Relaxed structures: V2NbMoTe8

One point defect at a time was put into V2NbMoTe8: V vacancy (site 2 of 2); V interstitial; H interstitial. The perfect cell has 24 atoms. Its lattice was held, and the atoms relaxed.

A neutral V vacancy (site 2 of 2) in V2NbMoTe8 (Pmm2), 24-atom cell, spin-polarized, relaxed in r2SCAN+rVV10:
{"group": "Amm2", "cell": {"a": 13.753, "b": 7.264, "c": 12.564}, "sites": [["Mo", "2a", 0, 0, 0.4867], ["Mo", "2a", 0, 0, 0.997], ["Nb", "4d", 0, 0.2373, 0.2509], ["Te", "4c", 0.1297, 0, 0.8316], ["Te", "4c", 0.1395, 0, 0.3304], ["Te", "4c", 0.3752, 0, 0.4994], ["Te", "4c", 0.3762, 0, 0.0057], ["Te", "8f", 0.1275, 0.2475, 0.5773], ["Te", "8f", 0.3794, 0.2465, 0.2482], ["V", "2b", 0.5, 0, 0.3338], ["V", "4e", 0.5, 0.2497, 0.5813]]}

A neutral V vacancy (site 2 of 2) in V2NbMoTe8 (Pmm2), 24-atom cell, spin-polarized, relaxed in rVV10:
{"group": "Amm2", "cell": {"a": 13.818, "b": 7.344, "c": 12.704}, "sites": [["Mo", "2a", 0, 0, 0.4875], ["Mo", "2a", 0, 0, 0.9969], ["Nb", "4d", 0, 0.2376, 0.2509], ["Te", "4c", 0.1314, 0, 0.8313], ["Te", "4c", 0.1408, 0, 0.331], ["Te", "4c", 0.3736, 0, 0.0064], ["Te", "4c", 0.3767, 0, 0.4994], ["Te", "8f", 0.1294, 0.2475, 0.5776], ["Te", "8f", 0.3752, 0.243, 0.247], ["V", "2b", 0.5, 0, 0.3295], ["V", "4e", 0.5, 0.2451, 0.084]]}

A neutral V interstitial in V2NbMoTe8 (Pmm2), 24-atom cell, spin-polarized, relaxed in r2SCAN+rVV10 (doubtful):
{"group": "Amm2", "cell": {"a": 13.753, "b": 7.264, "c": 12.564}, "sites": [["Mo", "4d", 0, 0.2486, 0.7508], ["Nb", "2a", 0, 0, 0.0106], ["Nb", "2a", 0, 0, 0.5114], ["Te", "4c", 0.1263, 0, 0.3364], ["Te", "4c", 0.1278, 0, 0.837], ["Te", "4c", 0.3556, 0, 0.5032], ["Te", "4c", 0.3762, 0, 0.0024], ["Te", "8f", 0.1339, 0.249, 0.0912], ["Te", "8f", 0.3763, 0.2485, 0.7542], ["V", "2b", 0.5, 0, 0.1702], ["V", "2b", 0.5, 0, 0.3633], ["V", "2b", 0.5, 0, 0.8369], ["V", "4e", 0.5, 0.2103, 0.5735]]}

A neutral V interstitial in V2NbMoTe8 (Pmm2), 24-atom cell, spin-polarized, relaxed in rVV10 (doubtful):
{"group": "Amm2", "cell": {"a": 13.818, "b": 7.344, "c": 12.704}, "sites": [["Mo", "4d", 0, 0.2451, 0.7513], ["Nb", "2a", 0, 0, 0.0093], ["Nb", "2a", 0, 0, 0.5127], ["Te", "4c", 0.1271, 0, 0.337], ["Te", "4c", 0.1309, 0, 0.8378], ["Te", "4c", 0.3561, 0, 0.5028], ["Te", "4c", 0.3755, 0, 0.0018], ["Te", "8f", 0.1354, 0.2487, 0.0913], ["Te", "8f", 0.3755, 0.248, 0.7541], ["V", "2b", 0.5, 0, 0.1698], ["V", "2b", 0.5, 0, 0.3609], ["V", "2b", 0.5, 0, 0.8366], ["V", "4e", 0.5, 0.2133, 0.5742]]}

A neutral H interstitial in V2NbMoTe8 (Pmm2), 24-atom cell, spin-polarized, relaxed in r2SCAN+rVV10:
{"group": "Amm2", "cell": {"a": 13.753, "b": 7.264, "c": 12.564}, "sites": [["H", "2a", 0, 0, 0.1621], ["Mo", "4d", 0, 0.2384, 0.2368], ["Nb", "2a", 0, 0, 0.4939], ["Nb", "2a", 0, 0, 0.9965], ["Te", "4c", 0.1256, 0, 0.8209], ["Te", "4c", 0.1325, 0, 0.3265], ["Te", "4c", 0.3749, 0, 0.991], ["Te", "4c", 0.3754, 0, 0.4913], ["Te", "8f", 0.1352, 0.2481, 0.5758], ["Te", "8f", 0.3751, 0.25, 0.7415], ["V", "2b", 0.5, 0, 0.3245], ["V", "2b", 0.5, 0, 0.8246], ["V", "4e", 0.5, 0.2495, 0.0747]]}

A neutral H interstitial in V2NbMoTe8 (Pmm2), 24-atom cell, spin-polarized, relaxed in rVV10:
{"group": "Amm2", "cell": {"a": 13.818, "b": 7.344, "c": 12.704}, "sites": [["H", "2a", 0, 0, 0.162], ["Mo", "4d", 0, 0.2377, 0.2373], ["Nb", "2a", 0, 0, 0.4932], ["Nb", "2a", 0, 0, 0.9967], ["Te", "4c", 0.1271, 0, 0.8214], ["Te", "4c", 0.1349, 0, 0.3266], ["Te", "4c", 0.3738, 0, 0.991], ["Te", "4c", 0.3744, 0, 0.4912], ["Te", "8f", 0.1369, 0.2478, 0.5757], ["Te", "8f", 0.3739, 0.2499, 0.7414], ["V", "2b", 0.5, 0, 0.3243], ["V", "2b", 0.5, 0, 0.8245], ["V", "4e", 0.5, 0.2495, 0.0746]]}
